Relaxed structures from a DFT study of N2 adsorbed on a free monolayer of MoS2, with one top S in 16 missing

They can include metastable forms and reference structures, such as a clean host or a free molecule. Learned potentials proposed many of the starting structures, and made any amorphous part.

A slab (Mo16N2S31), relaxed in r2SCAN+rVV10 with the first atom held:
49
Lattice="12.6927 0 0 -6.3464 10.9922 0 0 0 20" pbc="T T F"
S 1.587 0.916 5.052
S 6.331 9.177 5
S 4.748 0.936 5.102
S 7.913 0.935 5.101
S 11.075 0.916 5.052
S -0.015 3.679 5.077
S 3.168 3.675 5.092
S 6.33 3.677 5.102
S 9.494 3.675 5.091
S -1.604 6.43 5.076
S 1.573 6.43 5.077
S 4.767 6.424 5.052
S 7.895 6.424 5.051
S -3.195 9.2 5.051
S -0.015 9.189 5.091
S 3.165 9.2 5.052
Mo -0.016 1.817 6.607
Mo 3.152 1.838 6.646
Mo 9.509 1.838 6.645
Mo -1.607 4.594 6.633
Mo 1.576 4.595 6.634
Mo 4.751 4.608 6.646
Mo 7.911 4.607 6.644
Mo -3.216 7.361 6.607
Mo -0.015 7.351 6.633
Mo 3.185 7.362 6.608
Mo 6.332 7.401 6.567
Mo -4.823 10.065 6.568
Mo -1.614 10.094 6.645
Mo 1.583 10.094 6.645
Mo 4.793 10.066 6.568
Mo 6.331 1.849 6.661
S 1.524 0.86 8.163
S 4.733 0.926 8.21
S 7.929 0.927 8.209
S 11.136 0.861 8.162
S -0.016 3.658 8.173
S 3.154 3.683 8.198
S 6.331 3.694 8.21
S 9.508 3.683 8.197
S -1.622 6.44 8.173
S 1.591 6.441 8.173
S 4.785 6.507 8.162
S 7.878 6.505 8.161
S -3.275 9.173 8.161
S -0.015 9.173 8.198
S 3.244 9.174 8.162
N 6.217 9.246 10.46
N 7.077 8.781 10.951

A slab (Mo16N2S31), relaxed in r2SCAN+rVV10 with the first atom held:
49
Lattice="12.6927 0 0 -6.3464 10.9922 0 0 0 20" pbc="T T F"
S 1.587 0.916 5.052
S 6.331 9.178 5.002
S 4.748 0.935 5.101
S 7.914 0.936 5.1
S 11.075 0.916 5.052
S -0.015 3.679 5.076
S 3.168 3.676 5.09
S 6.331 3.677 5.101
S 9.495 3.676 5.091
S -1.604 6.431 5.076
S 1.574 6.431 5.076
S 4.768 6.425 5.052
S 7.894 6.425 5.052
S -3.196 9.2 5.052
S -0.015 9.19 5.09
S 3.166 9.2 5.051
Mo -0.015 1.818 6.607
Mo 3.153 1.839 6.644
Mo 9.51 1.839 6.645
Mo -1.606 4.595 6.633
Mo 1.576 4.595 6.633
Mo 4.752 4.607 6.644
Mo 7.911 4.608 6.645
Mo -3.215 7.361 6.607
Mo -0.015 7.351 6.632
Mo 3.185 7.361 6.607
Mo 6.331 7.401 6.57
Mo -4.823 10.066 6.569
Mo -1.614 10.095 6.645
Mo 1.584 10.095 6.643
Mo 4.793 10.066 6.569
Mo 6.331 1.85 6.66
S 1.525 0.862 8.163
S 4.734 0.928 8.209
S 7.929 0.927 8.209
S 11.137 0.862 8.162
S -0.015 3.66 8.172
S 3.154 3.684 8.197
S 6.331 3.694 8.209
S 9.508 3.684 8.197
S -1.621 6.441 8.173
S 1.591 6.441 8.172
S 4.783 6.505 8.162
S 7.879 6.505 8.162
S -3.275 9.173 8.161
S -0.013 9.173 8.195
S 3.243 9.174 8.162
N -1.689 9.331 11.38
N -1.599 10.41 11.532

A slab (Mo16N2S31), relaxed in r2SCAN+rVV10 with the first atom held:
49
Lattice="12.6927 0 0 -6.3464 10.9922 0 0 0 20" pbc="T T F"
S 1.587 0.916 5.052
S 6.331 9.177 5.002
S 4.748 0.936 5.101
S 7.914 0.936 5.101
S 11.075 0.916 5.053
S -0.015 3.679 5.076
S 3.168 3.675 5.091
S 6.331 3.677 5.101
S 9.494 3.675 5.091
S -1.604 6.431 5.076
S 1.573 6.43 5.076
S 4.768 6.424 5.052
S 7.894 6.425 5.052
S -3.196 9.2 5.052
S -0.016 9.189 5.09
S 3.165 9.2 5.051
Mo -0.016 1.818 6.607
Mo 3.153 1.839 6.645
Mo 9.509 1.838 6.646
Mo -1.606 4.595 6.632
Mo 1.576 4.595 6.633
Mo 4.751 4.607 6.645
Mo 7.91 4.607 6.644
Mo -3.216 7.361 6.607
Mo -0.015 7.351 6.632
Mo 3.185 7.361 6.607
Mo 6.331 7.401 6.57
Mo -4.823 10.066 6.57
Mo -1.614 10.094 6.644
Mo 1.583 10.094 6.644
Mo 4.792 10.066 6.569
Mo 6.331 1.849 6.66
S 1.525 0.862 8.162
S 4.734 0.927 8.209
S 7.927 0.925 8.208
S 11.138 0.861 8.162
S -0.016 3.659 8.173
S 3.154 3.684 8.198
S 6.331 3.693 8.21
S 9.508 3.686 8.196
S -1.621 6.441 8.172
S 1.59 6.44 8.172
S 4.783 6.505 8.162
S 7.879 6.505 8.162
S -3.273 9.173 8.162
S -0.015 9.173 8.197
S 3.242 9.173 8.162
N 9.956 1.974 11.444
N 8.869 1.947 11.55

A slab (Mo16N2S31), relaxed in r2SCAN+rVV10 with the first atom held:
49
Lattice="12.6927 0 0 -6.3464 10.9922 0 0 0 20" pbc="T T F"
S 1.587 0.916 5.052
S 6.331 9.177 5.003
S 4.749 0.936 5.102
S 7.914 0.936 5.102
S 11.075 0.915 5.053
S -0.015 3.68 5.077
S 3.168 3.677 5.092
S 6.331 3.677 5.103
S 9.494 3.677 5.092
S -1.604 6.431 5.078
S 1.574 6.431 5.078
S 4.768 6.425 5.054
S 7.894 6.425 5.054
S -3.196 9.2 5.053
S -0.015 9.189 5.092
S 3.166 9.2 5.053
Mo -0.015 1.818 6.608
Mo 3.152 1.839 6.645
Mo 9.51 1.839 6.645
Mo -1.606 4.595 6.634
Mo 1.576 4.595 6.634
Mo 4.751 4.607 6.646
Mo 7.911 4.607 6.646
Mo -3.216 7.361 6.609
Mo -0.015 7.351 6.634
Mo 3.185 7.361 6.609
Mo 6.331 7.401 6.572
Mo -4.823 10.066 6.571
Mo -1.614 10.094 6.646
Mo 1.584 10.094 6.646
Mo 4.793 10.066 6.571
Mo 6.331 1.849 6.663
S 1.525 0.863 8.163
S 4.732 0.927 8.208
S 7.931 0.927 8.209
S 11.137 0.863 8.163
S -0.015 3.659 8.173
S 3.154 3.683 8.198
S 6.331 3.694 8.211
S 9.509 3.683 8.199
S -1.621 6.441 8.174
S 1.59 6.441 8.174
S 4.783 6.505 8.164
S 7.879 6.505 8.164
S -3.273 9.174 8.164
S -0.015 9.173 8.199
S 3.243 9.174 8.164
N 6.338 0.769 11.465
N 6.32 1.855 11.582

A slab (Mo16N2S31), relaxed in r2SCAN+rVV10 with the first atom held:
49
Lattice="12.6927 0 0 -6.3464 10.9922 0 0 0 20" pbc="T T F"
S 1.587 0.916 5.052
S 4.745 0.892 5.107
S 7.912 0.892 5.106
S 11.071 0.917 5.051
S 6.329 3.645 5.126
S -0.017 3.651 5.105
S 3.167 3.65 5.118
S 9.491 3.651 5.117
S -1.614 6.39 5.118
S 1.579 6.389 5.118
S -3.175 9.117 5.076
S -0.018 9.129 5.097
S 3.139 9.117 5.076
S 6.329 9.112 5.148
S 4.776 6.4 5.164
S 7.881 6.4 5.164
Mo -0.018 1.794 6.634
Mo 1.566 10.045 6.65
Mo -4.762 10.1 6.576
Mo 4.727 10.101 6.574
Mo 3.149 1.804 6.658
Mo 6.329 1.804 6.668
Mo 9.509 1.804 6.657
Mo 4.744 4.545 6.693
Mo 7.913 4.545 6.693
Mo -1.605 4.556 6.667
Mo 1.57 4.555 6.667
Mo -3.201 7.302 6.677
Mo -0.018 7.307 6.665
Mo 3.166 7.301 6.677
Mo -1.601 10.045 6.65
Mo 6.329 7.321 6.776
S 1.536 0.858 8.197
S 4.736 0.88 8.211
S 7.922 0.88 8.211
S 11.122 0.858 8.196
S -0.018 3.621 8.207
S 3.14 3.619 8.227
S 6.329 3.617 8.244
S 9.517 3.619 8.227
S -1.601 6.39 8.224
S 1.565 6.39 8.224
S -0.017 9.138 8.216
S -3.229 9.164 8.187
S 3.194 9.164 8.187
S 4.704 6.348 8.262
S 7.953 6.348 8.262
N 6.328 8.653 8.466
N 6.328 9.008 9.522
